Relaxed surfaces of HoPd2Al3 (P6/mmm)

Miller indices refer to the conventional cell with roughly a = 5.4 Å, c = 4.2 Å. A slab's termination, or an adsorbate's site, needn't be the most stable one. Unless it was free, the lattice is the bulk crystal's, which may come from another functional.

A (0001) slab (6 Al, 2 Ho and 4 Pd atoms), relaxed in RPBE with the first 6 atoms held:
12
Lattice="5.4196 0 0 -2.7098 4.6935 0 0 0 21.7275" pbc="T T F"
Al 2.71 0 6.382
Al -1.355 2.347 6.382
Al 1.355 2.347 6.382
Ho 0 0 8.549
Pd 2.71 1.564 8.549
Pd 0 3.129 8.549
Al 2.71 0 10.668
Al -1.355 2.347 10.668
Al 1.355 2.347 10.668
Ho 0 0 12.563
Pd 2.71 1.564 12.69
Pd 0 3.129 12.69

A (0001) slab with CO added as an adsorbate (18 Al, 1 C, 6 Ho, 1 O and 12 Pd atoms), relaxed in RPBE with the first 18 atoms held:
38
Lattice="0 9.3869 0 -8.1293 4.6935 0 0 0 21.7275" pbc="T T F"
Al -4.065 2.347 6.382
Al -1.355 2.347 6.382
Al -5.42 4.693 6.382
Al 0 4.693 6.382
Al -6.774 7.04 6.382
Al -4.065 7.04 6.382
Al -1.355 7.04 6.382
Al -2.71 9.387 6.382
Al -6.774 11.734 6.382
Ho 0 0 8.549
Pd -2.71 1.564 8.549
Pd -5.42 3.129 8.549
Pd 0 3.129 8.549
Ho -2.71 4.693 8.549
Pd -5.42 6.258 8.549
Pd 0 6.258 8.549
Pd -2.71 7.822 8.549
Ho -5.42 9.387 8.549
Al -4.058 2.351 10.646
Al -5.427 4.697 10.646
Al -4.071 7.045 10.646
Al -1.355 7.032 10.646
Al -2.703 9.391 10.646
Al -6.774 11.726 10.646
Al -1.337 2.357 10.67
Al 0 4.673 10.67
Al -6.793 7.051 10.67
Ho 0 0.006 12.491
Ho -2.704 4.69 12.491
Ho -5.425 9.384 12.491
Pd -5.42 3.129 12.663
Pd -5.397 6.245 12.666
Pd 0 6.284 12.666
Pd -2.71 7.823 12.663
Pd -2.732 10.939 12.666
Pd 0 3.129 12.862
C 0 3.128 14.789
O 0 3.125 15.953

A (0001) slab with CO added as an adsorbate (18 Al, 1 C, 6 Ho, 1 O and 12 Pd atoms), relaxed in RPBE with the first 18 atoms held:
38
Lattice="0 9.3869 0 -8.1293 4.6935 0 0 0 21.7275" pbc="T T F"
Al -4.065 2.347 6.382
Al -1.355 2.347 6.382
Al -5.42 4.693 6.382
Al 0 4.693 6.382
Al -6.774 7.04 6.382
Al -4.065 7.04 6.382
Al -1.355 7.04 6.382
Al -2.71 9.387 6.382
Al -6.774 11.734 6.382
Ho 0 0 8.549
Pd -2.71 1.564 8.549
Pd -5.42 3.129 8.549
Pd 0 3.129 8.549
Ho -2.71 4.693 8.549
Pd -5.42 6.258 8.549
Pd 0 6.258 8.549
Pd -2.71 7.822 8.549
Ho -5.42 9.387 8.549
Al -4.079 2.363 10.637
Al -0.007 4.714 10.637
Al -4.054 7.022 10.64
Al -6.78 11.743 10.622
Al -1.369 2.371 10.651
Al -5.45 4.675 10.698
Al -6.783 7.042 10.653
Al -1.323 7.057 10.699
Al -2.707 9.395 10.653
Ho -2.709 4.693 12.519
Ho -5.412 9.374 12.502
Ho -0.047 0.082 12.58
Pd -2.757 1.595 12.664
Pd -0.003 3.186 12.664
Pd -5.402 6.296 12.67
Pd -2.752 7.826 12.67
Pd -8.036 10.949 12.793
Pd -5.464 12.435 12.793
C -7.087 12.276 14.086
O -7.611 13.183 14.73
